Relaxed structures from a DFT study of a neutral Zn atom on In's site in H-covered InP(001)-2×2

They can include metastable forms and reference structures, such as a clean host or a free molecule. Learned potentials proposed many of the starting structures, and made any amorphous part.

A slab (H16In55P64Zn), relaxed in r2SCAN+rVV10 with the first 28 atoms held:
136
Lattice="11.7716 0 0 0 11.7716 0 0 0 35" pbc="T T F"
H 0.703 0.703 6
H 6.588 0.703 6
H 2.24 2.24 6
H 8.126 2.24 6
H 5.183 5.183 6
H 11.069 5.183 6
H 0.703 6.588 6
H 6.588 6.588 6
H 2.24 8.126 6
H 8.126 8.126 6
H 5.183 11.069 6
H 11.069 11.069 6
P 1.472 1.472 6.929
P 7.357 1.472 6.929
P 4.414 4.414 6.929
P 10.3 4.414 6.929
P 1.472 7.357 6.929
P 7.357 7.357 6.929
P 4.414 10.3 6.929
P 10.3 10.3 6.929
In 2.943 0 8.4
In 8.829 0 8.4
In 0 2.943 8.4
In 5.886 2.943 8.4
In 2.943 5.886 8.4
In 8.829 5.886 8.4
In 0 8.829 8.4
In 5.886 8.829 8.4
P 4.41 1.505 9.873
P 10.288 1.512 9.873
P 1.505 4.41 9.872
P 7.398 4.402 9.872
P 4.402 7.398 9.873
P 10.295 7.391 9.873
P 1.512 10.288 9.872
P 7.391 10.296 9.872
In 0.032 0.032 11.301
In 5.918 0.033 11.323
In 0.032 5.918 11.323
In 5.918 5.917 11.301
In 3.01 3.01 11.37
In 8.895 3.01 11.391
In 3.009 8.896 11.39
In 8.895 8.895 11.37
P 1.508 1.508 12.78
P 7.394 1.509 12.812
P 4.476 4.475 12.825
P 1.508 7.395 12.811
P 7.394 7.394 12.78
P 10.361 10.361 12.824
P 10.361 4.476 12.854
P 4.475 10.362 12.854
In 8.878 0.046 14.289
In 2.971 0.068 14.288
In 0.065 2.969 14.287
In 5.93 2.991 14.292
In 2.992 5.932 14.288
In 8.856 5.952 14.289
In 0.044 8.876 14.29
In 5.951 8.855 14.287
P 4.439 1.54 15.764
P 10.363 1.503 15.762
P 1.541 4.438 15.757
P 7.388 4.479 15.761
P 4.478 7.388 15.762
P 10.324 7.425 15.762
P 7.426 10.324 15.757
P 1.502 10.364 15.758
In 5.933 0.042 17.178
In 8.878 2.995 17.188
In 0.046 5.926 17.175
In 2.993 8.882 17.184
In 0.047 0.045 17.277
In 2.99 2.995 17.286
In 5.932 5.931 17.279
In 8.876 8.88 17.284
P 7.405 1.515 18.631
P 10.352 4.462 18.641
P 1.517 7.403 18.627
P 4.464 10.347 18.64
P 1.515 1.519 18.77
P 4.464 4.462 18.774
P 7.402 7.406 18.77
P 10.347 10.351 18.771
In 3.045 0.014 20.172
In 8.837 0.101 20.177
In 5.975 2.934 20.175
In 11.766 3.026 20.184
In 8.924 5.892 20.172
In 2.949 5.988 20.168
In 0.087 8.823 20.166
In 5.884 8.918 20.182
P 7.485 4.381 21.627
P 1.45 4.537 21.631
P 1.592 10.273 21.624
P 7.322 10.437 21.639
P 4.539 1.439 21.659
P 10.259 1.601 21.671
P 10.421 7.332 21.653
P 4.386 7.476 21.657
In 0.055 0.04 22.904
In 3.012 3.025 22.919
In 5.915 5.889 22.912
In 8.86 8.888 22.903
In 5.975 0.076 23.325
In 8.816 2.98 23.327
In 0.059 5.918 23.286
In 2.976 8.895 23.286
P 1.534 1.52 24.29
P 4.552 4.37 24.346
P 7.403 7.385 24.284
P 10.335 10.358 24.306
P 7.32 1.599 24.939
P 10.348 4.456 24.854
P 1.526 7.397 24.852
P 4.471 10.343 24.851
In 9.093 0.029 25.987
In 2.992 0.362 26.012
In 0.135 2.736 26.013
Zn 5.665 3.075 25.968
In 3.285 5.829 25.968
In 8.764 6.147 26.025
In 5.99 8.584 26.006
In 11.556 8.941 26.012
P 2.337 3.676 27.219
P 6.588 5.104 27.166
P 8.16 9.584 27.204
P 0.776 11.129 27.201
P 3.955 2.226 27.499
P 10.986 0.878 27.565
P 5.12 6.707 27.576
P 9.689 8.032 27.569
H 6.973 4.829 28.503
H 7.812 9.911 28.537
H 1.093 10.785 28.538
H 2.014 4.034 28.551

A slab (H16In55P64Zn), relaxed in r2SCAN+rVV10 with the first 28 atoms held:
136
Lattice="11.7716 0 0 0 11.7716 0 0 0 35" pbc="T T F"
H 0.703 0.703 6
H 6.588 0.703 6
H 2.24 2.24 6
H 8.126 2.24 6
H 5.183 5.183 6
H 11.069 5.183 6
H 0.703 6.588 6
H 6.588 6.588 6
H 2.24 8.126 6
H 8.126 8.126 6
H 5.183 11.069 6
H 11.069 11.069 6
P 1.472 1.472 6.929
P 7.357 1.472 6.929
P 4.414 4.414 6.929
P 10.3 4.414 6.929
P 1.472 7.357 6.929
P 7.357 7.357 6.929
P 4.414 10.3 6.929
P 10.3 10.3 6.929
In 2.943 0 8.4
In 8.829 0 8.4
In 0 2.943 8.4
In 5.886 2.943 8.4
In 2.943 5.886 8.4
In 8.829 5.886 8.4
In 0 8.829 8.4
In 5.886 8.829 8.4
P 4.41 1.505 9.871
P 10.289 1.511 9.872
P 1.505 4.41 9.871
P 7.397 4.403 9.872
P 4.404 7.396 9.872
P 10.295 7.39 9.871
P 1.511 10.289 9.871
P 7.39 10.295 9.871
In 0.031 0.03 11.304
In 5.917 0.031 11.323
In 0.031 5.917 11.323
In 5.917 5.916 11.306
In 3.007 3.007 11.37
In 8.893 3.008 11.389
In 3.008 8.893 11.389
In 8.892 8.892 11.37
P 1.507 1.507 12.781
P 7.393 1.507 12.809
P 4.472 4.472 12.825
P 1.507 7.393 12.809
P 7.393 7.393 12.783
P 10.359 10.359 12.823
P 10.359 4.474 12.851
P 4.474 10.359 12.851
In 8.874 0.044 14.289
In 2.971 0.065 14.289
In 0.063 2.969 14.288
In 5.929 2.986 14.291
In 2.988 5.93 14.291
In 8.857 5.95 14.291
In 0.042 8.872 14.289
In 5.948 8.855 14.291
P 4.44 1.533 15.764
P 10.359 1.502 15.759
P 1.534 4.439 15.76
P 7.386 4.475 15.757
P 4.475 7.387 15.761
P 10.328 7.421 15.764
P 7.422 10.327 15.76
P 1.502 10.359 15.755
In 5.93 0.04 17.191
In 8.875 2.993 17.188
In 0.045 5.926 17.191
In 2.989 8.878 17.188
In 0.044 0.041 17.268
In 2.995 2.998 17.281
In 5.93 5.927 17.278
In 8.869 8.873 17.282
P 7.394 1.529 18.64
P 10.333 4.468 18.647
P 1.529 7.394 18.64
P 4.468 10.332 18.647
P 1.516 1.516 18.755
P 4.461 4.461 18.769
P 7.401 7.4 18.763
P 10.346 10.346 18.761
In 3.043 0.012 20.157
In 8.831 0.095 20.158
In 5.996 2.979 20.196
In 11.769 3.028 20.158
In 8.88 5.868 20.196
In 2.992 6.008 20.196
In 0.081 8.816 20.157
In 5.856 8.867 20.196
P 4.532 1.454 21.64
P 10.263 1.599 21.642
P 1.451 4.535 21.609
P 10.408 7.329 21.64
P 1.599 10.263 21.609
P 7.327 10.411 21.609
P 7.38 4.481 21.696
P 4.483 7.379 21.726
In 0.056 0.034 22.874
In 3.02 3.044 22.912
Zn 5.943 5.918 22.89
In 8.818 8.843 22.912
In 8.819 3.044 23.225
In 3.014 8.848 23.219
In 5.945 0.031 23.252
In 0.059 5.916 23.252
P 4.555 4.544 24.2
P 7.318 7.308 24.199
P 1.526 1.527 24.268
P 10.335 10.335 24.269
P 7.404 1.524 24.823
P 10.338 4.458 24.824
P 1.525 7.404 24.82
P 4.458 10.337 24.82
In 5.654 3.082 25.931
In 3.283 5.857 25.929
In 8.78 6.209 25.931
In 6.004 8.579 25.929
In 2.932 0.304 25.975
In 0.106 2.731 25.976
In 11.559 8.93 25.975
In 9.131 11.756 25.976
P 2.293 3.701 27.178
P 6.631 5.231 27.205
P 8.161 9.569 27.178
P 0.753 11.109 27.194
P 3.833 2.164 27.541
P 9.698 8.029 27.541
P 10.984 0.879 27.556
P 5.092 6.77 27.561
H 1.962 4.052 28.51
H 6.97 4.894 28.539
H 7.811 9.901 28.51
H 1.091 10.772 28.527

A slab (H16In55P64Zn), relaxed in r2SCAN+rVV10 with the first 28 atoms held:
136
Lattice="11.7716 0 0 0 11.7716 0 0 0 35" pbc="T T F"
H 0.703 0.703 6
H 6.588 0.703 6
H 2.24 2.24 6
H 8.126 2.24 6
H 5.183 5.183 6
H 11.069 5.183 6
H 0.703 6.588 6
H 6.588 6.588 6
H 2.24 8.126 6
H 8.126 8.126 6
H 5.183 11.069 6
H 11.069 11.069 6
P 1.472 1.472 6.929
P 7.357 1.472 6.929
P 4.414 4.414 6.929
P 10.3 4.414 6.929
P 1.472 7.357 6.929
P 7.357 7.357 6.929
P 4.414 10.3 6.929
P 10.3 10.3 6.929
In 2.943 0 8.4
In 8.829 0 8.4
In 0 2.943 8.4
In 5.886 2.943 8.4
In 2.943 5.886 8.4
In 8.829 5.886 8.4
In 0 8.829 8.4
In 5.886 8.829 8.4
P 4.41 1.504 9.871
P 10.288 1.512 9.872
P 1.504 4.41 9.871
P 7.398 4.402 9.872
P 4.403 7.397 9.872
P 10.296 7.39 9.871
P 1.512 10.288 9.871
P 7.39 10.296 9.871
In 0.031 0.031 11.303
In 5.917 0.031 11.324
In 0.031 5.916 11.324
In 5.917 5.916 11.303
In 3.007 3.007 11.369
In 8.893 3.008 11.392
In 3.008 8.894 11.391
In 8.893 8.893 11.369
P 1.507 1.507 12.779
P 7.392 1.507 12.812
P 4.473 4.473 12.822
P 1.507 7.393 12.811
P 7.393 7.393 12.779
P 10.359 10.359 12.822
P 10.36 4.474 12.855
P 4.474 10.36 12.853
In 8.876 0.042 14.291
In 2.97 0.067 14.289
In 0.065 2.967 14.29
In 5.926 2.989 14.291
In 2.989 5.928 14.289
In 8.855 5.952 14.291
In 0.04 8.873 14.289
In 5.951 8.854 14.289
P 4.436 1.539 15.765
P 10.362 1.5 15.76
P 1.541 4.436 15.761
P 7.385 4.476 15.756
P 4.477 7.385 15.758
P 10.322 7.426 15.765
P 7.426 10.321 15.761
P 1.498 10.363 15.754
In 5.936 0.046 17.179
In 8.875 2.993 17.185
In 0.039 5.921 17.179
In 2.989 8.879 17.176
In 0.044 0.041 17.277
In 2.989 2.992 17.295
In 5.93 5.927 17.277
In 8.875 8.878 17.295
P 7.404 1.518 18.633
P 10.344 4.458 18.639
P 1.516 7.402 18.623
P 4.461 10.346 18.63
P 1.503 1.521 18.771
P 4.473 4.456 18.778
P 7.406 7.39 18.772
P 10.342 10.359 18.778
In 3.039 0.012 20.158
In 8.861 0.142 20.194
In 6.016 2.964 20.194
In 11.723 2.999 20.194
In 8.896 5.849 20.194
In 2.948 5.982 20.158
In 0.082 8.82 20.158
In 5.884 8.912 20.159
P 4.542 1.446 21.637
P 1.431 4.534 21.607
P 10.416 7.32 21.637
P 4.397 7.466 21.648
P 1.584 10.278 21.615
P 7.329 10.431 21.607
P 10.194 1.669 21.729
P 7.559 4.303 21.7
In 0.019 0.07 22.846
In 5.981 5.88 22.849
In 2.977 3.001 22.875
In 8.862 8.886 22.875
In 5.985 0.072 23.275
Zn 8.86 3.003 23.251
In 0.019 5.877 23.275
In 2.975 8.888 23.261
P 1.513 1.513 24.272
P 4.464 4.464 24.274
P 7.397 7.399 24.273
P 10.35 10.349 24.273
P 7.479 1.606 24.745
P 10.256 4.383 24.745
P 1.507 7.392 24.826
P 4.47 10.355 24.827
In 9.113 0.02 25.945
In 0.071 2.749 25.945
In 2.925 0.309 25.983
In 5.705 3.032 25.951
In 3.25 5.867 25.984
In 8.831 6.159 25.951
In 5.995 8.613 25.984
In 11.555 8.938 25.983
P 2.275 3.689 27.181
P 6.642 5.221 27.188
P 8.174 9.587 27.182
P 0.745 11.118 27.195
P 10.975 0.887 27.54
P 3.831 2.164 27.541
P 9.699 8.032 27.541
P 5.102 6.761 27.564
H 1.946 4.03 28.516
H 6.982 4.882 28.52
H 7.834 9.918 28.517
H 1.078 10.785 28.531

A slab (H16In55P64Zn), relaxed in r2SCAN+rVV10 with the first 28 atoms held:
136
Lattice="11.7716 0 0 0 11.7716 0 0 0 35" pbc="T T F"
H 0.703 0.703 6
H 6.588 0.703 6
H 2.24 2.24 6
H 8.126 2.24 6
H 5.183 5.183 6
H 11.069 5.183 6
H 0.703 6.588 6
H 6.588 6.588 6
H 2.24 8.126 6
H 8.126 8.126 6
H 5.183 11.069 6
H 11.069 11.069 6
P 1.472 1.472 6.929
P 7.357 1.472 6.929
P 4.414 4.414 6.929
P 10.3 4.414 6.929
P 1.472 7.357 6.929
P 7.357 7.357 6.929
P 4.414 10.3 6.929
P 10.3 10.3 6.929
In 2.943 0 8.4
In 8.829 0 8.4
In 0 2.943 8.4
In 5.886 2.943 8.4
In 2.943 5.886 8.4
In 8.829 5.886 8.4
In 0 8.829 8.4
In 5.886 8.829 8.4
P 4.41 1.502 9.871
P 10.289 1.511 9.869
P 1.503 4.411 9.869
P 7.397 4.404 9.871
P 4.404 7.396 9.869
P 10.297 7.388 9.87
P 1.511 10.289 9.87
P 7.388 10.297 9.869
In 0.029 0.03 11.304
In 5.915 0.027 11.328
In 0.028 5.912 11.327
In 5.914 5.915 11.306
In 3.001 3.003 11.37
In 8.891 3.004 11.391
In 3.005 8.891 11.389
In 8.887 8.888 11.368
P 1.501 1.506 12.782
P 7.391 1.505 12.808
P 4.47 4.47 12.818
P 1.507 7.389 12.807
P 7.388 7.393 12.782
P 10.354 10.357 12.816
P 10.359 4.469 12.854
P 4.471 10.354 12.854
In 8.873 0.039 14.29
In 2.97 0.066 14.29
In 0.059 2.964 14.302
In 5.924 2.985 14.292
In 2.987 5.925 14.291
In 8.846 5.942 14.29
In 5.945 8.85 14.302
In 0.038 8.871 14.282
P 1.496 10.358 15.747
P 4.436 1.535 15.76
P 10.345 1.501 15.766
P 1.548 4.427 15.762
P 7.381 4.471 15.756
P 4.478 7.369 15.766
P 10.32 7.42 15.752
P 7.415 10.332 15.762
In 5.954 0.078 17.202
In 8.828 2.961 17.209
In 0.04 5.917 17.164
In 2.988 8.874 17.171
In 0.04 0.04 17.266
In 3.028 3.012 17.307
In 5.901 5.88 17.301
In 8.868 8.873 17.273
P 10.334 4.454 18.615
P 1.52 7.388 18.615
P 4.459 10.35 18.615
P 1.52 1.512 18.745
P 7.304 1.603 18.698
P 7.396 7.388 18.746
P 4.539 4.374 18.838
P 10.331 10.354 18.759
In 8.787 0.136 20.111
Zn 5.964 2.935 20.133
In 11.763 3.022 20.137
In 2.982 5.941 20.109
In 0.08 8.817 20.135
In 5.875 8.905 20.137
In 3.076 0.042 20.159
In 8.881 5.847 20.161
P 4.618 1.525 21.533
P 7.388 4.289 21.504
P 10.261 1.586 21.621
P 1.447 4.53 21.592
P 10.406 7.313 21.614
P 4.382 7.461 21.623
P 1.6 10.273 21.583
P 7.322 10.423 21.591
In 3.015 2.975 22.819
In 5.957 5.873 22.82
In 0.053 0.032 22.852
In 8.855 8.88 22.854
In 5.91 0.071 23.195
In 8.813 3.027 23.197
In 0.056 5.91 23.236
In 2.973 8.883 23.236
P 1.527 1.519 24.244
P 7.392 7.383 24.244
P 4.45 4.46 24.26
P 10.341 10.341 24.259
P 7.391 1.519 24.802
P 10.327 4.454 24.799
P 1.509 7.402 24.817
P 4.459 10.355 24.799
In 0.104 2.729 25.949
In 2.92 0.304 25.968
In 5.664 3.05 25.969
In 3.244 5.867 25.973
In 8.804 6.189 25.967
In 5.988 8.612 25.951
In 11.55 8.937 25.976
In 9.121 11.76 25.962
P 2.268 3.696 27.175
P 6.632 5.224 27.179
P 8.154 9.584 27.167
P 0.747 11.111 27.175
P 10.974 0.888 27.528
P 3.814 2.152 27.543
P 5.091 6.775 27.539
P 9.697 8.039 27.54
H 1.923 4.028 28.508
H 6.971 4.895 28.514
H 7.806 9.919 28.498
H 1.082 10.78 28.511

A slab (H16In55P64Zn), relaxed in r2SCAN+rVV10 with the first 28 atoms held:
136
Lattice="11.7716 0 0 0 11.7716 0 0 0 35" pbc="T T F"
H 0.703 0.703 6
H 6.588 0.703 6
H 2.24 2.24 6
H 8.126 2.24 6
H 5.183 5.183 6
H 11.069 5.183 6
H 0.703 6.588 6
H 6.588 6.588 6
H 2.24 8.126 6
H 8.126 8.126 6
H 5.183 11.069 6
H 11.069 11.069 6
P 1.472 1.472 6.929
P 7.357 1.472 6.929
P 4.414 4.414 6.929
P 10.3 4.414 6.929
P 1.472 7.357 6.929
P 7.357 7.357 6.929
P 4.414 10.3 6.929
P 10.3 10.3 6.929
In 2.943 0 8.4
In 8.829 0 8.4
In 0 2.943 8.4
In 5.886 2.943 8.4
In 2.943 5.886 8.4
In 8.829 5.886 8.4
In 0 8.829 8.4
In 5.886 8.829 8.4
P 4.413 1.499 9.87
P 10.289 1.51 9.867
P 1.499 4.414 9.869
P 7.395 4.404 9.866
P 4.404 7.395 9.866
P 10.3 7.386 9.87
P 1.51 10.289 9.866
P 7.386 10.3 9.869
In 0.025 0.025 11.3
In 5.912 0.026 11.339
In 0.026 5.912 11.339
In 5.912 5.911 11.308
In 3.003 3.003 11.366
In 8.885 3.001 11.388
In 3 8.885 11.388
In 8.879 8.879 11.367
P 1.502 1.501 12.77
P 7.382 1.515 12.814
P 4.467 4.467 12.816
P 1.515 7.382 12.814
P 7.386 7.385 12.779
P 10.351 10.351 12.809
P 10.34 4.472 12.854
P 4.472 10.34 12.854
In 8.864 0.034 14.277
In 2.965 0.056 14.277
In 0.054 2.963 14.277
In 5.945 3.023 14.313
In 3.024 5.946 14.313
In 8.805 5.915 14.313
In 5.913 8.803 14.313
In 0.033 8.863 14.277
P 4.432 1.537 15.737
P 10.343 1.502 15.745
P 1.538 4.431 15.733
P 10.308 7.413 15.737
P 1.501 10.344 15.741
P 7.413 10.307 15.733
P 7.291 4.553 15.823
P 4.552 7.292 15.826
In 5.921 0.031 17.143
In 8.825 3.022 17.124
In 0.035 5.917 17.143
In 3.018 8.829 17.124
In 0.035 0.032 17.242
Zn 5.92 5.917 17.237
In 3.019 3.022 17.27
In 8.826 8.829 17.27
P 7.391 1.513 18.592
P 4.538 4.537 18.644
P 10.329 4.451 18.598
P 7.306 7.305 18.638
P 1.514 7.391 18.592
P 4.451 10.329 18.598
P 1.516 1.516 18.721
P 10.326 10.327 18.727
In 8.82 0.088 20.115
In 5.936 2.968 20.077
In 11.757 3.02 20.115
In 2.981 5.948 20.077
In 8.871 5.908 20.077
In 0.075 8.807 20.114
In 5.896 8.859 20.077
In 3.032 11.769 20.115
P 4.531 1.445 21.593
P 10.261 1.581 21.608
P 7.469 4.373 21.57
P 1.443 4.533 21.564
P 10.397 7.311 21.593
P 4.376 7.466 21.598
P 1.583 10.258 21.579
P 7.309 10.398 21.564
In 0.046 0.024 22.849
In 2.968 2.99 22.842
In 5.932 5.91 22.84
In 8.853 8.874 22.842
In 5.935 0.022 23.216
In 8.846 2.997 23.228
In 0.049 5.908 23.216
In 2.971 8.872 23.227
P 1.508 1.508 24.253
P 4.45 4.449 24.253
P 7.393 7.392 24.252
P 10.334 10.333 24.254
P 7.391 1.504 24.802
P 10.338 4.451 24.802
P 1.505 7.391 24.802
P 4.452 10.338 24.802
In 2.915 0.295 25.971
In 0.101 2.721 25.971
In 5.662 3.042 25.97
In 3.237 5.856 25.969
In 8.801 6.182 25.969
In 5.988 8.606 25.969
In 11.549 8.928 25.971
In 9.122 11.742 25.971
P 2.267 3.69 27.169
P 6.634 5.209 27.166
P 8.152 9.576 27.169
P 0.748 11.095 27.166
P 10.97 0.873 27.53
P 3.817 2.141 27.532
P 5.084 6.759 27.529
P 9.702 8.026 27.532
H 1.931 4.026 28.502
H 6.97 4.874 28.5
H 7.817 9.912 28.503
H 1.084 10.76 28.5

A slab (H16In55P64Zn), relaxed in r2SCAN+rVV10 with the first 28 atoms held:
136
Lattice="11.7716 0 0 0 11.7716 0 0 0 35" pbc="T T F"
H 0.703 0.703 6
H 6.588 0.703 6
H 2.24 2.24 6
H 8.126 2.24 6
H 5.183 5.183 6
H 11.069 5.183 6
H 0.703 6.588 6
H 6.588 6.588 6
H 2.24 8.126 6
H 8.126 8.126 6
H 5.183 11.069 6
H 11.069 11.069 6
P 1.472 1.472 6.929
P 7.357 1.472 6.929
P 4.414 4.414 6.929
P 10.3 4.414 6.929
P 1.472 7.357 6.929
P 7.357 7.357 6.929
P 4.414 10.3 6.929
P 10.3 10.3 6.929
In 2.943 0 8.4
In 8.829 0 8.4
In 0 2.943 8.4
In 5.886 2.943 8.4
In 2.943 5.886 8.4
In 8.829 5.886 8.4
In 0 8.829 8.4
In 5.886 8.829 8.4
P 4.41 1.503 9.87
P 10.29 1.509 9.867
P 1.504 4.41 9.87
P 7.395 4.404 9.867
P 4.406 7.394 9.867
P 10.296 7.39 9.87
P 1.508 10.292 9.867
P 7.388 10.296 9.87
In 0.025 0.026 11.308
In 5.917 0.031 11.329
In 0.021 5.906 11.327
In 5.912 5.91 11.308
In 2.998 2.998 11.377
In 8.885 3 11.389
In 2.999 8.885 11.381
In 8.884 8.884 11.377
P 1.489 1.507 12.785
P 7.39 1.504 12.81
P 4.478 4.459 12.823
P 10.351 4.466 12.848
P 1.502 7.388 12.8
P 7.393 7.375 12.785
P 4.467 10.352 12.84
P 10.345 10.364 12.823
In 2.961 0.059 14.277
In 8.893 0.075 14.314
In 0.012 2.934 14.313
In 5.96 3.006 14.314
In 2.981 5.916 14.277
In 8.821 5.899 14.313
In 5.943 8.846 14.277
In 0.028 8.865 14.277
P 4.439 1.53 15.739
P 1.52 4.427 15.734
P 4.477 7.366 15.744
P 10.314 7.406 15.738
P 7.416 10.324 15.735
P 1.48 10.363 15.74
P 10.264 1.581 15.826
P 7.467 4.379 15.822
Zn 8.863 2.98 17.147
In 2.978 8.867 17.148
In 5.961 0.072 17.17
In 11.764 0.072 17.217
In 2.979 2.981 17.249
In 5.96 5.876 17.217
In 11.763 5.874 17.168
In 8.864 8.867 17.249
P 7.48 1.595 18.508
P 10.246 4.36 18.513
P 1.494 7.38 18.584
P 4.46 10.346 18.59
P 1.496 1.506 18.728
P 4.459 4.449 18.734
P 7.392 7.382 18.728
P 10.335 10.345 18.733
In 8.799 0.127 20.078
In 6.001 2.901 20.078
In 11.715 3.039 20.078
In 8.936 5.841 20.078
In 2.937 5.97 20.114
In 0.072 8.811 20.113
In 5.873 8.901 20.114
In 3.026 11.77 20.114
P 4.536 1.436 21.591
P 10.258 1.582 21.6
P 7.469 4.371 21.573
P 1.417 4.52 21.563
P 10.404 7.304 21.591
P 4.372 7.468 21.607
P 1.583 10.257 21.579
P 7.32 10.423 21.564
In 0.04 0.028 22.841
In 2.967 2.987 22.827
In 5.933 5.906 22.842
In 8.854 8.872 22.828
In 5.934 0.021 23.227
In 8.85 2.991 23.227
In 0.048 5.906 23.226
In 2.964 8.877 23.237
P 1.51 1.506 24.245
P 4.444 4.447 24.245
P 7.392 7.396 24.245
P 10.334 10.329 24.245
P 7.391 1.506 24.803
P 10.335 4.45 24.803
P 1.504 7.39 24.805
P 4.45 10.336 24.806
In 2.911 0.297 25.97
In 0.104 2.719 25.966
In 5.659 3.044 25.967
In 3.237 5.852 25.97
In 8.797 6.183 25.966
In 5.989 8.605 25.97
In 11.546 8.93 25.97
In 9.122 11.737 25.966
P 2.264 3.691 27.163
P 6.635 5.207 27.157
P 8.151 9.577 27.163
P 0.748 11.093 27.159
P 10.968 0.873 27.519
P 3.816 2.141 27.527
P 5.084 6.758 27.523
P 9.701 8.025 27.526
H 1.928 4.027 28.496
H 6.972 4.87 28.49
H 7.816 9.915 28.497
H 1.084 10.759 28.493

A slab (H16In55P64Zn), relaxed in r2SCAN+rVV10 with the first 28 atoms held:
136
Lattice="11.7716 0 0 0 11.7716 0 0 0 35" pbc="T T F"
H 0.703 0.703 6
H 6.588 0.703 6
H 2.24 2.24 6
H 8.126 2.24 6
H 5.183 5.183 6
H 11.069 5.183 6
H 0.703 6.588 6
H 6.588 6.588 6
H 2.24 8.126 6
H 8.126 8.126 6
H 5.183 11.069 6
H 11.069 11.069 6
P 1.472 1.472 6.929
P 7.357 1.472 6.929
P 4.414 4.414 6.929
P 10.3 4.414 6.929
P 1.472 7.357 6.929
P 7.357 7.357 6.929
P 4.414 10.3 6.929
P 10.3 10.3 6.929
In 2.943 0 8.4
In 8.829 0 8.4
In 0 2.943 8.4
In 5.886 2.943 8.4
In 2.943 5.886 8.4
In 8.829 5.886 8.4
In 0 8.829 8.4
In 5.886 8.829 8.4
P 4.414 1.499 9.865
P 10.282 1.514 9.869
P 1.511 4.406 9.869
P 7.393 4.406 9.863
P 4.413 7.383 9.868
P 10.3 7.386 9.863
P 1.507 10.292 9.863
P 7.377 10.311 9.869
In 0.02 0.028 11.297
In 0.022 5.9 11.318
In 5.881 5.866 11.329
In 5.933 0.063 11.353
In 3.032 3.016 11.383
In 8.837 2.968 11.404
In 3 8.878 11.372
In 8.872 8.88 11.351
P 1.507 1.5 12.757
P 10.337 4.457 12.824
P 1.509 7.372 12.793
P 7.381 7.375 12.756
P 4.463 10.355 12.826
P 10.335 10.357 12.8
P 7.299 1.584 12.874
P 4.549 4.373 12.877
In 8.821 0.067 14.229
Zn 5.909 2.972 14.246
In 3.017 5.871 14.226
In 2.994 0.089 14.278
In 0.046 2.953 14.254
In 8.799 5.893 14.275
In 5.933 8.839 14.255
In 0.026 8.859 14.25
P 4.512 1.611 15.631
P 7.28 4.373 15.626
P 10.338 1.485 15.72
P 1.531 4.422 15.715
P 4.461 7.362 15.719
P 10.298 7.397 15.71
P 7.407 10.318 15.716
P 1.493 10.357 15.708
In 5.888 0.066 17.083
In 8.814 2.997 17.088
In 0.027 5.906 17.118
In 2.974 8.86 17.125
In 0.026 0.027 17.219
In 3.014 2.947 17.187
In 5.937 5.867 17.181
In 8.854 8.86 17.224
P 7.384 1.498 18.571
P 10.315 4.437 18.566
P 1.498 7.384 18.577
P 4.449 10.342 18.567
P 1.511 1.503 18.698
P 4.445 4.44 18.709
P 7.379 7.37 18.696
P 10.33 10.327 18.719
In 8.812 0.082 20.103
In 5.954 2.917 20.101
In 11.748 3.007 20.088
In 8.906 5.874 20.101
In 2.935 5.959 20.101
In 0.069 8.802 20.11
In 5.864 8.893 20.089
In 3.021 11.76 20.102
P 4.518 1.422 21.596
P 10.255 1.576 21.591
P 7.462 4.364 21.569
P 1.418 4.516 21.563
P 10.402 7.306 21.598
P 4.367 7.463 21.59
P 1.578 10.251 21.571
P 7.306 10.4 21.564
In 0.037 0.018 22.841
In 2.958 2.979 22.838
In 5.922 5.905 22.838
In 8.845 8.865 22.842
In 5.927 0.011 23.229
In 8.846 2.984 23.229
In 0.042 5.896 23.231
In 2.96 8.868 23.231
P 1.498 1.499 24.246
P 4.44 4.442 24.242
P 7.383 7.384 24.246
P 10.327 10.327 24.244
P 7.386 1.497 24.796
P 10.329 4.441 24.801
P 1.5 7.383 24.798
P 4.443 10.326 24.801
In 2.903 0.287 25.97
In 0.097 2.711 25.973
In 5.656 3.039 25.965
In 3.23 5.844 25.971
In 8.788 6.172 25.971
In 5.983 8.596 25.973
In 11.541 8.924 25.969
In 9.116 11.73 25.971
P 2.257 3.685 27.153
P 6.63 5.196 27.151
P 8.142 9.571 27.153
P 0.744 11.083 27.152
P 10.961 0.865 27.518
P 3.813 2.132 27.515
P 5.075 6.75 27.518
P 9.697 8.017 27.516
H 1.925 4.021 28.488
H 6.964 4.858 28.485
H 7.809 9.907 28.488
H 1.08 10.747 28.486
